Relaxed point defects in CsNbN2 (Fd-3m)

Each is one defect in a periodic cell, named by the atoms that it adds and removes. Nearby atoms may have rearranged, and its site needn't be the most stable one. Unless it was free, the lattice is the bulk crystal's, which may come from another functional.

One N vacancy (Cs12N23Nb12, charge -3), loosely relaxed in r2SCAN:
47
Lattice="-8.8945 -4.4472 4.4472 -4.4472 4.4472 8.8945 -4.4472 8.8945 -4.4472" pbc="T T T"
N -4.701 6.487 -2.431
Nb -5.525 7.738 -1.19
N -2.283 2.291 -0.025
N -6.675 6.667 -0.007
N -9.138 4.455 0.224
Cs -7.648 1.178 1.04
Nb -3.328 1.133 1.098
Cs -7.861 9.899 1.114
Nb -7.82 5.596 1.18
Cs -12.035 5.865 1.313
N -2.211 0.037 2.228
N -4.417 2.237 2.243
N -6.692 4.372 2.179
N -8.619 6.85 2.436
N -10.923 9.041 2.414
Cs -10.218 3.055 3.125
Cs -5.477 -1.18 3.182
Nb -10.062 -1.052 3.281
Nb -5.567 3.32 3.346
Cs -5.561 7.877 3.415
Nb -9.752 7.985 3.583
N -13.121 4.454 4.213
N -4.433 4.477 4.404
N -8.896 0.003 4.469
N -6.598 2.148 4.469
N -10.898 6.84 4.709
Nb -8.023 9.789 5.319
Cs -7.844 5.433 5.496
Nb -12.157 5.599 5.521
Cs -12.222 9.897 5.479
Nb -7.711 1.061 5.631
Cs -12.314 1.179 5.697
N -6.848 8.749 6.495
N -8.847 2.171 6.748
N -11.161 4.371 6.65
N -13.335 6.68 6.667
Nb -9.995 3.32 7.777
Nb -14.532 7.735 7.817
Cs -9.926 7.878 7.778
Cs -10.163 -1.171 7.867
Cs -5.478 3.447 7.863
N -15.766 6.472 8.632
N -11.097 2.207 8.9
N -8.964 4.477 8.936
Nb -12.245 1.133 10.016
N -11.118 0.032 11.132
N -13.343 2.315 11.06

One N vacancy (Cs12N23Nb12, charge -1, atomic moments summing to 1.4 μB), loosely relaxed in r2SCAN:
47
Lattice="-8.8945 -4.4472 4.4472 -4.4472 4.4472 8.8945 -4.4472 8.8945 -4.4472" pbc="T T T"
N -4.664 6.496 -2.418
N -6.671 8.898 -2.206
Nb -5.518 7.738 -1.176
N -2.24 2.282 0.036
N -6.65 6.667 0.004
N -9.09 4.459 0.183
Cs -7.731 1.124 1.089
Nb -3.331 1.114 1.115
Cs -7.787 9.95 1.063
Nb -7.81 5.603 1.164
Cs -12.158 5.686 1.181
N -4.465 2.192 2.247
N -6.683 4.413 2.188
N -8.66 6.85 2.405
N -10.962 9.026 2.378
Nb -10.049 -1.081 3.306
Cs -5.54 -1.131 3.273
Cs -10.065 3.216 3.271
Nb -5.576 3.329 3.341
Cs -5.512 7.837 3.332
Nb -9.808 7.955 3.521
N -13.139 4.458 4.232
N -8.874 -0.005 4.443
N -4.434 4.458 4.418
N -6.675 2.221 4.473
N -10.915 6.844 4.673
Nb -7.957 9.831 5.373
Cs -7.791 5.505 5.548
Nb -12.166 5.604 5.516
Cs -12.265 9.953 5.549
Cs -12.258 1.122 5.607
Nb -7.741 1.08 5.613
N -6.815 8.767 6.532
N -8.918 2.163 6.699
N -11.151 4.418 6.656
N -13.334 6.678 6.659
N -15.548 8.903 6.671
Cs -10.069 -1.124 7.804
Nb -10.012 3.331 7.776
Cs -5.535 3.388 7.806
Nb -14.507 7.739 7.809
Cs -10.003 7.83 7.819
N -15.733 6.487 8.672
N -11.129 2.255 8.926
N -8.899 4.46 8.883
Nb -12.24 1.117 10.02
N -13.361 2.227 11.128

One N vacancy (Cs12N23Nb12, charge -2, atomic moments summing to 0.7 μB), loosely relaxed in r2SCAN:
47
Lattice="-8.8945 -4.4472 4.4472 -4.4472 4.4472 8.8945 -4.4472 8.8945 -4.4472" pbc="T T T"
N -4.705 6.476 -2.425
Nb -5.529 7.735 -1.185
N -2.272 2.274 -0.027
N -6.676 6.664 -0.006
N -9.138 4.457 0.218
Nb -3.328 1.13 1.101
Cs -7.651 1.168 1.058
Cs -7.877 9.903 1.093
Nb -7.823 5.594 1.173
Cs -12.094 5.843 1.257
N -2.209 0.017 2.222
N -4.402 2.248 2.247
N -6.703 4.377 2.177
N -8.616 6.854 2.435
N -10.938 9.019 2.399
Cs -5.499 -1.17 3.183
Cs -10.161 3.081 3.185
Nb -10.052 -1.056 3.288
Nb -5.566 3.327 3.342
Cs -5.541 7.87 3.426
Nb -9.777 7.954 3.563
N -13.13 4.455 4.214
N -4.441 4.49 4.401
N -8.901 0.008 4.476
N -6.594 2.153 4.467
N -10.905 6.845 4.715
Nb -7.997 9.816 5.344
Cs -7.82 5.444 5.519
Nb -12.167 5.594 5.521
Cs -12.245 9.903 5.464
Nb -7.712 1.069 5.628
Cs -12.293 1.168 5.694
N -6.828 8.768 6.512
N -11.163 4.376 6.64
N -8.831 2.194 6.748
N -13.336 6.675 6.669
Cs -10.161 -1.161 7.849
Nb -9.997 3.327 7.777
Cs -5.5 3.434 7.84
Nb -14.527 7.735 7.814
Cs -9.916 7.868 7.798
N -15.763 6.465 8.629
N -11.087 2.199 8.899
N -8.978 4.489 8.94
Nb -12.241 1.13 10.015
N -11.125 0.014 11.135
N -13.327 2.317 11.067

One Cs vacancy (Cs11N24Nb12, charge -1), loosely relaxed in r2SCAN:
47
Lattice="-8.8945 -4.4472 4.4472 -4.4472 4.4472 8.8945 -4.4472 8.8945 -4.4472" pbc="T T T"
N -4.292 6.888 -2.263
N -2.399 4.327 -2.109
N -6.866 8.814 -2.021
Nb -5.527 7.769 -1.04
N -9.104 4.731 -0.123
N -6.379 6.394 0.052
N -2.037 2.155 0.166
Cs -7.879 10.071 1.042
Cs -7.829 1.089 1.133
Nb -3.34 1.07 1.138
Nb -7.822 5.584 1.077
N -4.618 2.264 1.991
N -8.722 6.964 2.127
N -7.08 4.242 2.278
Cs -10.258 3.602 3.085
Nb -5.642 3.346 3.24
Nb -9.979 -1.171 3.338
Nb -9.996 7.813 3.343
Cs -5.615 7.778 3.268
Cs -5.858 -1.331 3.52
N -4.468 4.66 4.082
N -8.781 0.031 4.294
N -10.876 6.489 4.488
N -8.986 9.034 4.471
N -6.426 2.198 4.601
N -13.421 4.512 4.582
Cs -12.06 1.066 5.544
Nb -7.773 1.152 5.541
Cs -12.228 10.072 5.546
Cs -7.734 5.414 5.567
Nb -12.193 5.606 5.637
Nb -7.739 10.016 5.588
N -9.052 2.33 6.406
N -13.168 6.979 6.595
N -6.859 -0.013 6.818
N -11.315 4.478 6.955
Cs -9.677 -1.436 7.534
Nb -14.496 7.818 7.745
Nb -9.996 3.322 7.789
Cs -9.969 7.787 7.77
Cs -5.304 3.591 8.11
N -8.697 4.405 8.737
N -15.298 6.486 8.932
N -10.861 2.123 9.056
Nb -12.248 1.046 9.891
N -11.415 -0.289 11.041
N -13.397 2.201 10.975

One interstitial N atom (Cs12N25Nb12, charge +1), loosely relaxed in r2SCAN:
49
Lattice="-8.8945 -4.4472 4.4472 -4.4472 4.4472 8.8945 -4.4472 8.8945 -4.4472" pbc="T T T"
N -6.656 8.807 -2.189
N -4.082 6.811 -2.08
Nb -5.499 7.747 -1.038
N -6.552 6.398 -0.142
N -9.109 4.551 0.108
N -2.029 2.338 0.233
Cs -12.359 5.376 0.964
Cs -7.703 1.088 1.101
Nb -7.785 5.582 1.125
Cs -7.786 10.067 1.125
Nb -3.265 1.147 1.168
N -8.643 6.977 2.166
N -4.41 2.261 2.278
N -6.826 4.366 2.299
Nb -10.244 7.683 3.064
Nb -10.013 -1.061 3.331
Cs -9.977 3.416 3.268
Cs -5.509 7.746 3.331
Cs -5.594 -1.04 3.407
Nb -5.57 3.361 3.402
N -10.213 9.575 4.044
N -9.18 0.516 4.109
N -11.112 6.404 4.173
N -4.519 4.629 4.446
N -9.108 9.054 4.37
N -6.53 2.197 4.638
N -13.608 4.47 4.743
Cs -7.946 5.654 5.396
Nb -7.868 1.043 5.457
Cs -12.14 1.107 5.634
Nb -12.191 5.517 5.57
Nb -7.675 10.028 5.622
Cs -12.45 10.141 5.773
N -7.018 -0.595 6.126
N -11.015 4.321 6.532
N -6.9 8.505 6.473
N -15.521 8.728 6.562
N -12.938 6.853 6.777
N -8.756 2.045 6.873
Cs -5.784 3.568 7.564
Cs -9.93 -1.142 7.831
Nb -9.902 3.324 7.795
Nb -14.356 7.752 7.776
Cs -9.966 7.815 7.898
N -8.789 4.583 8.785
N -15.391 6.41 8.82
N -11.048 2.34 9.027
Nb -12.179 1.143 10.057
N -13.152 2.259 11.335

One interstitial N atom (Cs12N25Nb12, charge -1), loosely relaxed in r2SCAN:
49
Lattice="-8.8945 -4.4472 4.4472 -4.4472 4.4472 8.8945 -4.4472 8.8945 -4.4472" pbc="T T T"
N -6.66 8.69 -2.373
N -4.072 6.81 -2.118
Nb -5.454 7.764 -1.136
N -6.469 6.524 -0.015
N -8.962 4.556 0.078
N -2.104 2.374 0.238
Cs -12.377 5.492 0.955
Nb -3.29 1.094 1.115
Cs -7.575 10.131 1.073
Cs -7.673 1.095 1.15
Nb -7.704 5.569 1.17
N -6.703 4.305 2.275
N -8.68 6.787 2.31
N -4.416 2.066 2.367
Cs -10.098 3.406 3.135
Nb -10.129 -1.076 3.269
Nb -10.029 7.887 3.272
Nb -5.516 3.279 3.418
Cs -5.556 7.822 3.377
Cs -5.501 -1.044 3.518
N -8.762 9.517 3.619
N -9.105 0.369 4.116
N -4.373 4.516 4.392
N -13.453 4.64 4.406
N -10.885 6.53 4.475
N -6.555 2.206 4.675
N -9.763 9.34 4.748
Cs -7.894 5.417 5.419
Nb -7.874 1.033 5.493
Nb -7.866 9.927 5.48
Cs -12.227 1.12 5.582
Nb -12.157 5.559 5.554
Cs -12.41 10.074 5.813
N -6.943 -0.434 6.418
N -7.039 8.445 6.429
N -11.226 4.226 6.655
N -13.131 6.799 6.704
N -8.868 2.073 6.8
N -15.692 8.732 6.797
Cs -5.75 3.218 7.738
Cs -10.016 7.774 7.72
Cs -9.907 -1.071 7.808
Nb -9.99 3.291 7.831
Nb -14.39 7.726 7.88
N -8.863 4.607 8.719
N -15.235 6.458 9.06
N -10.953 2.261 9.178
Nb -12.202 1.088 10.115
N -13.331 2.213 11.241

One interstitial N atom (Cs12N25Nb12, charge +2, atomic moments summing to 0.7 μB), loosely relaxed in r2SCAN:
49
Lattice="-8.8945 -4.4472 4.4472 -4.4472 4.4472 8.8945 -4.4472 8.8945 -4.4472" pbc="T T T"
N -6.643 8.765 -2.22
N -4.018 6.858 -2.081
Nb -5.475 7.746 -1.053
N -6.507 6.382 -0.135
N -9.095 4.618 0.026
N -2.049 2.351 0.267
Cs -12.383 5.362 0.922
Cs -7.742 10.069 1.007
Cs -7.706 1.095 1.093
Nb -7.766 5.561 1.081
Nb -3.271 1.125 1.181
N -6.834 4.291 2.209
N -8.668 6.948 2.18
N -4.408 2.192 2.348
Nb -10.243 7.655 3.041
Nb -10.03 -1.086 3.345
Cs -9.93 3.418 3.278
Cs -5.453 7.727 3.316
Cs -5.665 -1.005 3.386
Nb -5.58 3.351 3.385
N -9.134 0.473 4.102
N -11.076 6.367 4.148
N -10.174 9.537 4.214
N -4.536 4.665 4.378
N -9.041 9.159 4.358
N -6.57 2.256 4.667
N -13.61 4.49 4.721
Cs -7.897 5.623 5.421
Nb -7.887 1.07 5.463
Cs -12.111 1.118 5.639
Nb -12.199 5.529 5.554
Nb -7.593 10.066 5.655
Cs -12.553 10.214 5.808
N -7.004 -0.559 6.182
N -6.915 8.506 6.504
N -11.088 4.338 6.592
N -15.6 8.669 6.567
N -12.953 6.916 6.697
N -8.817 2.066 6.845
Cs -5.837 3.541 7.571
Nb -14.356 7.764 7.744
Cs -9.933 -1.106 7.817
Nb -9.947 3.333 7.82
Cs -9.967 7.785 7.926
N -8.805 4.58 8.793
N -15.261 6.393 8.872
N -11.038 2.335 9.093
Nb -12.214 1.119 10.052
N -13.216 2.191 11.346

N in place of one Nb atom (Cs12N25Nb11, charge +2), loosely relaxed in r2SCAN:
48
Lattice="-8.8945 -4.4472 4.4472 -4.4472 4.4472 8.8945 -4.4472 8.8945 -4.4472" pbc="T T T"
N -4.646 6.697 -2.174
Nb -5.671 7.818 -0.966
Cs -5.601 3.492 -0.907
N -2.214 2.196 0.039
N -8.823 4.424 0.074
N -6.787 6.746 0.288
Cs -12.344 5.403 0.996
Cs -7.669 1.052 1.194
Nb -3.405 1.163 1.17
Nb -7.987 5.619 1.319
Cs -8.14 9.792 1.53
N -4.65 2.396 2.056
N -9.486 6.667 2.24
N -11.083 0.035 2.258
N -11.085 8.298 2.258
N -2.354 0.134 2.477
N -6.983 4.535 2.573
N -10.553 7.22 2.79
Cs -5.388 -1.298 3.169
Nb -10.003 -1.113 3.338
Cs -9.927 3.14 3.412
Nb -5.647 3.339 3.431
N -11.104 6.666 3.856
N -8.863 0.034 4.478
N -13.274 4.425 4.524
N -4.394 4.398 4.454
N -8.801 9.062 4.541
N -6.483 2.013 4.637
Cs -11.812 9.792 5.201
Cs -8.022 6.131 5.321
Nb -12.025 5.618 5.356
Nb -7.76 10.147 5.582
Nb -7.667 0.868 5.675
Cs -12.146 1.053 5.673
N -10.77 4.533 6.357
N -13.053 6.746 6.558
N -8.704 2.014 6.859
Cs -5.799 3.647 7.543
Nb -9.911 3.338 7.694
Cs -14.251 3.49 7.741
Nb -14.308 7.818 7.673
Cs -10.174 -1.3 7.954
N -11.286 2.395 8.691
N -15.516 6.695 8.695
N -8.889 4.399 8.947
Nb -12.171 1.162 9.937
N -10.865 0.133 10.988
N -13.303 2.195 11.128

N in place of one Nb atom (Cs12N25Nb11, charge +4), loosely relaxed in r2SCAN:
48
Lattice="-8.8945 -4.4472 4.4472 -4.4472 4.4472 8.8945 -4.4472 8.8945 -4.4472" pbc="T T T"
N -4.638 6.543 -2.347
N -6.733 8.92 -2.102
Nb -5.57 7.786 -1.068
N -2.231 2.223 -0.006
N -9.035 4.545 0.156
N -6.724 6.783 0.235
Nb -3.379 1.133 1.134
Cs -7.695 1.029 1.153
Cs -12.184 5.643 1.153
Cs -7.933 9.97 1.206
Nb -7.979 5.715 1.322
N -4.605 2.312 2.126
N -6.933 4.538 2.444
N -9.158 6.973 2.502
N -10.872 8.553 2.467
Cs -5.459 -1.238 3.202
Cs -5.407 7.878 3.247
Nb -10.025 -1.083 3.316
Cs -10.037 3.09 3.306
N -10.002 7.792 3.337
Nb -5.658 3.339 3.399
N -10.83 6.98 4.194
N -9.141 8.606 4.201
N -13.184 4.548 4.312
N -4.437 4.422 4.433
N -8.827 -0.059 4.514
N -6.521 2.027 4.612
Nb -12.018 5.714 5.366
Nb -7.964 9.87 5.379
Cs -12.132 9.969 5.408
Cs -7.853 5.772 5.49
Cs -12.189 1.028 5.649
Nb -7.614 0.873 5.725
N -10.897 4.535 6.41
N -13.105 6.779 6.624
N -15.444 8.917 6.606
N -6.777 8.875 6.563
N -8.725 2.029 6.82
Nb -9.94 3.337 7.684
Cs -5.601 3.564 7.741
Nb -14.411 7.785 7.772
Cs -10.135 -1.236 7.881
Cs -10.096 7.879 7.937
N -11.212 2.308 8.737
N -15.694 6.54 8.702
N -8.907 4.422 8.906
Nb -12.208 1.132 9.961
N -13.348 2.221 11.109

N in place of one Nb atom (Cs12N25Nb11, charge +1, atomic moments summing to 0.6 μB), loosely relaxed in r2SCAN:
48
Lattice="-8.8945 -4.4472 4.4472 -4.4472 4.4472 8.8945 -4.4472 8.8945 -4.4472" pbc="T T T"
N -4.639 6.672 -2.182
Nb -5.663 7.812 -0.958
Cs -5.641 3.517 -0.885
N -2.208 2.194 0.038
N -8.83 4.437 0.069
N -6.776 6.76 0.296
Cs -12.344 5.422 0.997
Cs -7.657 1.016 1.239
Nb -3.4 1.163 1.175
Nb -7.996 5.629 1.323
Cs -8.166 9.756 1.505
N -4.643 2.407 2.045
N -9.479 6.669 2.233
N -11.099 8.305 2.244
N -11.082 0.056 2.259
N -2.363 0.127 2.49
N -6.983 4.536 2.58
N -10.558 7.223 2.785
Cs -5.356 -1.337 3.166
Nb -10.006 -1.112 3.335
Nb -5.647 3.34 3.429
Cs -9.887 3.163 3.454
N -11.11 6.668 3.863
N -8.869 0.031 4.472
N -13.277 4.437 4.516
N -4.388 4.4 4.456
N -8.826 9.076 4.516
N -6.488 2.019 4.631
Cs -11.837 9.756 5.175
Nb -12.021 5.628 5.347
Cs -8.054 6.141 5.29
Nb -7.75 10.171 5.593
Nb -7.666 0.862 5.675
Cs -12.101 1.017 5.684
N -10.763 4.535 6.357
N -13.045 6.759 6.568
N -8.711 2.019 6.853
Cs -5.82 3.669 7.521
Nb -9.913 3.339 7.694
Cs -14.229 3.515 7.701
Nb -14.3 7.811 7.68
Cs -10.176 -1.338 7.986
N -11.297 2.407 8.698
N -15.525 6.672 8.702
N -8.887 4.4 8.953
Nb -12.167 1.163 9.942
N -10.852 0.126 10.979
N -13.304 2.193 11.134

Nb in place of one N atom (Cs12N23Nb13, charge +4, atomic moments summing to 1.7 μB), loosely relaxed in r2SCAN:
48
Lattice="-8.8945 -4.4472 4.4472 -4.4472 4.4472 8.8945 -4.4472 8.8945 -4.4472" pbc="T T T"
N -4.851 6.063 -2.474
N -6.495 8.812 -2.284
Nb -5.42 7.682 -1.217
Cs -5.582 2.846 -0.423
N -8.729 4.428 -0.204
N -2.362 2.271 0.003
N -6.58 6.859 0.06
Cs -7.59 10.066 0.924
Cs -12.212 5.519 0.951
Nb -7.703 5.571 1.003
Cs -8.059 0.865 1.111
Nb -3.304 1.073 1.201
N -6.531 4.461 2.049
N -10.829 8.987 2.067
N -8.835 6.603 2.276
N -4.363 2.132 2.44
Cs -5.416 7.639 3.1
Nb -9.858 7.885 3.207
Cs -9.813 3.382 3.284
Nb -10.008 -1.136 3.409
Nb -5.598 3.35 3.352
Cs -5.764 -0.792 3.534
N -12.991 4.389 4.142
N -6.935 2.338 4.347
N -8.963 -0.038 4.61
N -4.613 4.488 4.563
N -10.911 7.242 4.796
Nb -12.131 5.621 5.432
Nb -7.669 9.876 5.432
Cs -12.106 1.042 5.497
Nb -7.809 1.168 5.59
Cs -7.71 5.549 5.664
Cs -12.924 10.539 5.71
Nb -10.417 8.879 5.906
N -13.448 6.465 6.533
N -15.452 8.856 6.525
N -11.053 4.573 6.577
N -8.881 2.203 6.812
Cs -5.611 3.305 7.742
Nb -14.396 7.738 7.672
Cs -9.947 -1.003 7.754
Nb -10.066 3.39 7.791
N -11.298 2.317 8.84
N -15.651 6.694 8.823
N -8.981 4.442 9.025
Nb -12.274 1.113 10.037
N -15.386 4.483 10.962
N -13.259 2.15 11.359

Nb in place of one N atom (Cs12N23Nb13, charge +6), loosely relaxed in r2SCAN:
48
Lattice="-8.8945 -4.4472 4.4472 -4.4472 4.4472 8.8945 -4.4472 8.8945 -4.4472" pbc="T T T"
N -5.226 5.78 -2.276
N -6.598 8.645 -2.169
Nb -5.48 7.632 -1.054
N -8.113 4.447 -0.785
Cs -4.968 2.851 -0.625
N -2.085 2.117 0.032
N -6.548 6.983 0.406
Cs -12.262 5.613 1.023
Cs -7.78 9.963 1.006
Nb -7.707 5.612 1.063
Cs -7.824 1.027 1.158
Nb -3.202 0.973 1.161
N -6.644 4.434 2.085
N -4.304 2.145 2.259
N -9.04 6.524 2.314
N -10.971 8.986 2.388
Nb -9.992 -1.129 3.306
Nb -5.497 3.31 3.28
Cs -5.455 7.818 3.325
Cs -5.608 -1.027 3.361
Cs -9.914 3.286 3.367
Nb -9.923 7.875 3.434
N -13.029 4.445 4.134
N -8.858 0 4.413
N -6.627 2.209 4.422
N -4.41 4.453 4.405
N -11.068 7.559 5.225
Cs -7.587 5.477 5.417
Nb -7.752 1.131 5.546
Nb -12.289 5.707 5.479
Nb -7.881 9.914 5.475
Cs -12.138 1.182 5.676
N -8.926 2.331 6.534
N -13.75 6.357 6.544
N -6.831 8.808 6.525
N -11.174 4.696 6.599
N -15.432 8.904 6.641
Nb -11.137 8.895 6.686
Cs -5.407 3.422 7.589
Cs -10.126 -1.184 7.699
Nb -10.055 3.476 7.652
Nb -14.408 7.729 7.703
N -11.152 2.307 8.754
N -8.867 4.45 8.867
N -15.655 6.817 9.038
Cs -8.255 1.603 9.409
Nb -12.176 1.141 9.944
N -13.314 2.242 11.076

Nb in place of one N atom (Cs12N23Nb13, charge +5, atomic moments summing to 0.9 μB), loosely relaxed in r2SCAN:
48
Lattice="-8.8945 -4.4472 4.4472 -4.4472 4.4472 8.8945 -4.4472 8.8945 -4.4472" pbc="T T T"
N -5.232 5.814 -2.382
N -6.626 8.627 -2.19
Nb -5.469 7.587 -1.122
N -8.119 4.397 -0.791
Cs -4.919 2.943 -0.536
N -2.053 2.135 0.083
N -6.504 6.923 0.362
Cs -12.295 5.568 1.009
Nb -7.691 5.574 1.024
Cs -7.737 9.924 0.964
Cs -7.798 1.042 1.134
Nb -3.21 0.999 1.188
N -6.641 4.392 2.066
N -9.03 6.498 2.258
N -4.267 2.157 2.351
N -10.966 8.974 2.352
Nb -9.995 -1.11 3.334
Cs -9.886 3.285 3.341
Nb -5.499 3.327 3.313
Cs -5.47 7.833 3.326
Cs -5.663 -1.009 3.436
Nb -9.928 7.84 3.403
N -13.004 4.403 4.069
N -8.892 0.064 4.426
N -4.46 4.512 4.439
N -6.635 2.236 4.453
N -11.002 7.429 5.167
Nb -12.272 5.671 5.432
Cs -7.626 5.492 5.47
Nb -7.893 9.888 5.467
Nb -7.763 1.157 5.574
Cs -12.124 1.252 5.696
N -13.747 6.369 6.464
N -6.841 8.769 6.525
N -8.921 2.362 6.568
N -11.224 4.634 6.597
Nb -11.167 8.831 6.64
N -15.438 8.91 6.639
Cs -5.423 3.383 7.581
Cs -10.088 -1.117 7.734
Nb -10.064 3.495 7.68
Nb -14.404 7.707 7.671
N -11.169 2.329 8.779
N -8.903 4.511 8.891
N -15.641 6.784 9.005
Cs -8.288 1.715 9.511
Nb -12.186 1.163 9.971
N -13.272 2.271 11.14

Nb in place of one Cs atom (Cs11N24Nb13, charge +4), loosely relaxed in r2SCAN:
48
Lattice="-8.8945 -4.4472 4.4472 -4.4472 4.4472 8.8945 -4.4472 8.8945 -4.4472" pbc="T T T"
Nb -5.688 7.777 -1.307
N -6.338 6.445 -0.131
N -2.198 2.155 0.059
N -8.972 4.499 0.155
Nb -3.461 1.029 1.007
Cs -7.626 0.934 1.122
Nb -7.677 5.594 1.108
Cs -7.874 10.084 1.121
N -2.537 -0.501 1.981
N -12.724 3.265 2.086
N -4.432 2.129 2.246
N -8.555 7.005 2.199
N -11.199 0.198 2.341
N -6.678 4.44 2.257
N -11.065 8.758 2.31
Nb -12.413 5.177 2.512
Cs -9.58 3.066 3.339
Nb -9.883 7.73 3.349
Nb -10.036 -1.095 3.368
Nb -5.532 3.296 3.365
Cs -5.57 7.719 3.478
Cs -5.772 -1.361 3.59
N -11.121 5.918 3.754
N -13.673 5.048 3.932
N -4.367 4.412 4.438
N -8.853 -0.031 4.47
N -6.64 2.227 4.567
N -9.035 8.969 4.679
Cs -12.436 10.035 5.37
Cs -12.314 1.141 5.496
Nb -12.292 5.588 5.467
Nb -7.701 10.17 5.547
Nb -7.753 1.067 5.635
Cs -7.654 5.445 5.649
N -11.541 4.205 6.466
N -13.007 6.978 6.512
N -8.94 2.192 6.696
N -15.544 8.895 6.76
Cs -10.311 -0.877 7.662
Nb -10.146 3.347 7.676
Cs -5.388 3.512 7.837
Nb -14.352 7.8 7.792
Cs -9.994 7.797 7.801
N -9.134 4.727 8.602
N -15.377 6.355 8.672
N -11.077 2.255 8.945
Nb -12.222 1.12 10.046
N -13.445 2.277 11.041

Nb in place of one Cs atom (Cs11N24Nb13, charge +3, atomic moments summing to 0.7 μB), loosely relaxed in r2SCAN:
48
Lattice="-8.8945 -4.4472 4.4472 -4.4472 4.4472 8.8945 -4.4472 8.8945 -4.4472" pbc="T T T"
Nb -5.721 7.762 -1.336
N -6.41 6.436 -0.16
N -2.234 2.189 0.022
N -9.068 4.494 0.23
Nb -3.484 1.06 0.983
Cs -7.616 0.926 1.098
Nb -7.727 5.61 1.104
Cs -7.897 10.101 1.087
N -2.589 -0.441 1.991
N -12.848 3.048 2.059
N -4.471 2.179 2.193
N -8.569 7.043 2.171
N -11.17 0.184 2.333
N -6.713 4.482 2.274
N -11.03 8.867 2.323
Nb -12.166 4.896 2.635
Nb -5.541 3.335 3.339
Nb -9.896 7.76 3.348
Nb -10.021 -1.09 3.365
Cs -9.515 3.023 3.351
Cs -5.591 7.729 3.447
Cs -5.837 -1.399 3.64
N -11.054 6.034 3.902
N -13.555 4.905 3.969
N -4.351 4.437 4.399
N -8.841 -0.015 4.473
N -6.651 2.262 4.531
N -9.036 8.92 4.712
Cs -12.44 10.041 5.351
Cs -12.314 1.15 5.492
Nb -12.276 5.615 5.495
Nb -7.713 10.129 5.54
Nb -7.741 1.101 5.629
Cs -7.68 5.474 5.647
N -11.554 4.216 6.514
N -13.015 7.006 6.544
N -8.938 2.231 6.668
N -15.563 8.889 6.757
Cs -10.192 -1.015 7.556
Nb -10.144 3.361 7.673
Nb -14.379 7.796 7.803
Cs -9.996 7.824 7.771
Cs -5.348 3.587 7.902
N -9.148 4.765 8.566
N -15.404 6.34 8.64
N -11.04 2.268 8.972
Nb -12.209 1.123 10.027
N -13.427 2.275 11.034
